Relaxed crystal structures

ZnTi3N2 (P-3m1), relaxed in r2SCAN:
{"group": "P-3m1", "cell": {"a": 3.006, "c": 9.039}, "sites": [["Ti", "1a", 0, 0, 0], ["N", "2d", "1/3", "2/3", 0.1385], ["Ti", "2d", "2/3", "1/3", 0.2589], ["Zn", "1b", 0, 0, 0.5]]}

CaTi2N2 (I4/mmm), relaxed in r2SCAN:
{"group": "I4/mmm", "cell": {"a": 3.561, "c": 11.045}, "sites": [["Ca", "2a", 0, 0, 0], ["Ti", "4d", 0, 0.5, 0.25], ["N", "4e", 0, 0, 0.3507]]}

CaN2 (C2/c), relaxed in r2SCAN:
{"group": "C2/c", "cell": {"a": 6.259, "b": 3.915, "c": 6.463, "beta": 103.31}, "sites": [["Ca", "4e", 0, 0.2039, 0.25], ["N", "8f", 0.3017, 0.135, 0.0553]]}

MgN2 (I4/mmm), relaxed in r2SCAN:
{"group": "I4/mmm", "cell": {"a": 3.31, "c": 5.43}, "sites": [["Mg", "2a", 0, 0, 0], ["N", "4e", 0, 0, 0.3818]]}

MgTi2N2 (P-3m1), relaxed in r2SCAN:
{"group": "P-3m1", "cell": {"a": 3.035, "c": 7.32}, "sites": [["Mg", "1a", 0, 0, 0], ["N", "2d", "1/3", "2/3", 0.1858], ["Ti", "2d", "2/3", "1/3", 0.3265]]}
